Relaxed surfaces of Li3Ni2 (R-3m)

Miller indices refer to the conventional cell with roughly a = 4.0 Å, c = 12.7 Å. A slab's termination, or an adsorbate's site, needn't be the most stable one. Unless it was free, the lattice is the bulk crystal's, which may come from another functional.

A (0001) slab (18 Li and 12 Ni atoms, net moment 0.4 μB), relaxed in PBEsol:
30
Lattice="4.0025 0 0 0 6.9325 0 0 0 27.1746" pbc="T T F"
Li 0 6.707 6.959
Li 0 4.173 7.781
Li 2.001 1.399 7.949
Ni 2.001 5.759 8.858
Ni 0 2.236 9.213
Ni 0 6.875 9.29
Ni 2.001 3.457 9.402
Li 0 4.625 10.306
Li 2.001 1.101 10.452
Li 2.001 5.686 11.293
Li 0 2.382 11.503
Li 0 0.009 12.337
Li 2.001 3.446 12.363
Ni 0 4.619 13.326
Ni 2.001 1.158 13.456
Ni 2.001 5.775 13.719
Ni 0 2.313 13.849
Li 2.001 3.487 14.812
Li 0 6.924 14.837
Li 0 4.551 15.672
Li 2.001 1.246 15.882
Li 2.001 5.832 16.723
Li 0 2.308 16.869
Ni 2.001 3.475 17.773
Ni 0 0.058 17.885
Ni 0 4.696 17.962
Ni 2.001 1.174 18.316
Li 2.001 5.533 19.226
Li 0 2.759 19.393
Li 0 0.226 20.216

A (0001) slab (9 Li and 6 Ni atoms, net moment 0.4 μB), relaxed in PBEsol with the first 5 atoms held:
15
Lattice="4.0025 0 0 -2.0012 3.4663 0 0 0 26.2156" pbc="T T F"
Li 0 2.311 11.402
Li 0 0 12.361
Ni 2.001 1.155 13.383
Ni 0 2.311 13.792
Li 0 0 14.814
Li 0 0 6.942
Li 2.001 1.155 8.154
Ni 0 2.311 9.004
Ni 0 0 9.417
Li 2.001 1.155 10.525
Li 2.001 1.155 15.764
Li 0 2.311 16.814
Ni 0 0 17.877
Ni 2.001 1.155 18.088
Li 0 2.311 19.382

A (10-11) slab (12 Li and 8 Ni atoms), relaxed in PBEsol:
20
Lattice="4.0025 0 0 -2.0012 4.5217 0 0 0 26.8378" pbc="T T F"
Li 2.001 1.579 6.593
Li 2.001 4.309 7.802
Ni 0 2.274 8.022
Ni 2.001 2.234 9.075
Li 0 4.031 9.639
Li 0 1.422 10.331
Ni 2.001 3.19 11.164
Li 2.001 0.887 11.763
Ni 0 3.098 12.351
Li 0 0.254 13.11
Li 2.001 2.403 13.728
Ni 0 4.081 14.487
Li 0 1.77 15.075
Ni 2.001 3.989 15.673
Li 2.001 1.235 16.507
Li 0 3.148 17.199
Ni 0 0.423 17.763
Ni 2.001 0.383 18.816
Li 2.001 2.869 19.036
Li 0 1.078 20.244

A (01-18) slab (48 Li and 32 Ni atoms), relaxed in PBEsol with the first 26 atoms held:
80
Lattice="8.005 0 0 0 10.225 0 0 0 25.9156" pbc="T T F"
Li 0 9.595 11.103
Li 4.002 9.595 11.103
Li 2.001 0.824 11.476
Li 6.004 0.824 11.476
Li 0 2.279 11.849
Li 4.002 2.279 11.849
Ni 0 4.98 12.155
Ni 4.002 4.98 12.155
Ni 2.001 3.76 12.279
Ni 6.004 3.76 12.279
Li 2.001 6.461 12.585
Li 6.004 6.461 12.585
Li 0 7.916 12.958
Li 4.002 7.916 12.958
Li 2.001 9.37 13.331
Li 6.004 9.37 13.331
Ni 2.001 1.847 13.637
Ni 6.004 1.847 13.637
Ni 0 0.627 13.761
Ni 4.002 0.627 13.761
Li 0 3.328 14.067
Li 4.002 3.328 14.067
Li 2.001 4.782 14.44
Li 6.004 4.782 14.44
Li 0 6.237 14.813
Li 4.002 6.237 14.813
Li 4.002 4.151 6.42
Li 0 4.596 6.355
Li 0 0.42 6.96
Li 2.398 1.677 7.55
Li 5.607 1.677 7.55
Ni 0 2.879 8.041
Ni 1.965 4.107 8.001
Ni 6.04 4.107 8.001
Li 1.485 6.612 8.323
Li 6.52 6.612 8.323
Li 4.002 5.788 8.532
Li 4.002 8.727 8.637
Ni 4.002 3.313 8.735
Li 0 8.71 8.876
Ni 0 0.982 9.243
Ni 4.002 1.08 9.41
Ni 2.005 10.099 9.386
Ni 6 10.099 9.386
Li 0 4.598 9.661
Li 1.862 2.622 9.888
Li 6.143 2.622 9.888
Li 2.326 5.215 10.344
Li 5.679 5.215 10.344
Ni 1.998 8.043 10.469
Ni 6.007 8.043 10.469
Ni 0 6.881 10.76
Ni 4.002 6.974 10.826
Ni 0 8.858 15.09
Ni 4.002 8.95 15.155
Ni 2.004 7.789 15.446
Ni 6.001 7.789 15.446
Li 1.677 0.392 15.571
Li 6.328 0.392 15.571
Li 2.14 2.985 16.028
Li 5.865 2.985 16.028
Li 4.002 1.009 16.254
Ni 0 4.527 16.506
Ni 1.997 5.733 16.53
Ni 6.008 5.733 16.53
Ni 4.002 4.625 16.673
Li 4.002 7.122 17.04
Ni 0 2.294 17.181
Li 0 7.105 17.278
Li 0 10.044 17.384
Li 2.518 9.22 17.592
Li 5.487 9.22 17.592
Ni 2.038 1.5 17.915
Ni 5.967 1.5 17.915
Ni 4.002 2.728 17.874
Li 1.605 3.93 18.365
Li 6.4 3.93 18.365
Li 4.002 5.186 18.955
Li 0 1.456 19.496
Li 4.002 1.011 19.56
